Relaxed structures: Fm-3m RbF(100) on Pm-3m PbTiO3(100)

1 cell of RbF(100) on 1 of PbTiO3(100), with [01-1] along [010]; the film is strained by −0.5% and −0.5% in the plane and +0.5% along its normal. The learned potential PET-MAD placed the film on the substrate, for up to three pairs of terminations. DFT then relaxed up to 6 Å on each side of the interface, with the rest of the substrate held and the rest of the film rigid, and the same atoms of each slab alone.

The interface (7 F, 15 O, 5 Pb, 7 Rb and 5 Ti atoms), relaxed in r2SCAN+rVV10:
39
Lattice="3.9296 0 0 0 3.9296 0 0 0 50.4" pbc="T T F"
Pb 0.438 0.048 6.901
O 1.829 1.958 6.886
O 3.89 1.934 8.807
Ti 2.093 1.986 8.76
O 1.842 3.921 8.769
Pb 0.21 0.032 10.815
O 1.879 1.951 10.783
O 1.965 0 12.743
O 0 1.965 12.743
Ti 1.965 1.965 12.743
Pb 0 0 14.708
O 1.965 1.965 14.708
O 1.965 0 16.673
O 0 1.965 16.673
Ti 1.965 1.965 16.673
Pb 0 0 18.638
O 1.965 1.965 18.638
O 0.034 1.92 20.59
Ti 1.9 2.027 20.579
O 2.013 3.898 20.591
Pb 3.794 0.122 22.63
O 2.027 1.908 22.576
O 0.046 1.92 24.526
Ti 1.883 2.042 24.469
O 2.013 3.886 24.523
Rb 3.929 0.001 26.648
F 1.98 1.951 26.553
Rb 1.961 1.954 29.442
F 3.926 3.92 29.485
F 1.968 1.952 32.257
Rb 0.003 3.917 32.257
Rb 1.968 1.952 35.065
F 0.003 3.917 35.065
F 1.968 1.952 37.872
Rb 0.003 3.917 37.872
Rb 1.977 1.96 40.675
F 0.007 3.924 40.708
F 1.968 1.953 43.437
Rb 0.003 3.919 43.493

The strained slab of Fm-3m RbF(100) alone (7 F and 7 Rb atoms), relaxed in r2SCAN+rVV10:
14
Lattice="3.9296 0 0 0 3.9296 0 0 0 30.24" pbc="T T F"
F 1.97 1.952 6.747
Rb 0.006 3.917 6.691
Rb 1.971 1.952 9.512
F 0.005 3.918 9.482
F 1.971 1.951 12.313
Rb 0.006 3.916 12.313
Rb 1.971 1.951 15.121
F 0.006 3.916 15.121
F 1.971 1.951 17.929
Rb 0.006 3.916 17.929
Rb 1.979 1.959 20.732
F 0.009 3.923 20.765
F 1.971 1.952 23.493
Rb 0.006 3.918 23.549

The interface (7 F, 15 O, 5 Pb, 7 Rb and 5 Ti atoms), relaxed in r2SCAN+rVV10:
39
Lattice="3.9296 0 0 0 3.9296 0 0 0 50.4" pbc="T T F"
O 2.028 0.051 6.587
O 0.057 2.022 6.583
Ti 1.885 1.895 6.727
Pb 3.807 3.829 8.419
O 2.018 2.011 8.552
O 2.021 0.035 10.552
Ti 1.895 1.903 10.572
O 0.043 2.012 10.55
Pb 0 0 12.493
O 1.965 1.965 12.493
O 1.965 0 14.457
O 0 1.965 14.457
Ti 1.965 1.965 14.457
Pb 0 0 16.422
O 1.965 1.965 16.422
O 1.965 0 18.387
O 0 1.965 18.387
Ti 1.965 1.965 18.387
Pb 3.889 0.183 20.322
O 1.983 1.885 20.349
O 1.989 3.886 22.319
O 0.011 1.856 22.353
Ti 1.946 2.084 22.354
Pb 3.897 0.404 24.24
O 1.977 1.813 24.264
F 3.894 0.684 26.952
Rb 1.931 2.623 26.972
Rb 3.913 0.668 29.78
F 1.95 2.633 29.787
F 0.007 0.678 32.583
Rb 1.972 2.643 32.583
Rb 0.007 0.678 35.391
F 1.972 2.643 35.391
F 0.007 0.678 38.199
Rb 1.972 2.643 38.199
Rb 0.015 0.686 41.001
F 1.975 2.65 41.034
F 0.006 0.679 43.763
Rb 1.972 2.645 43.819
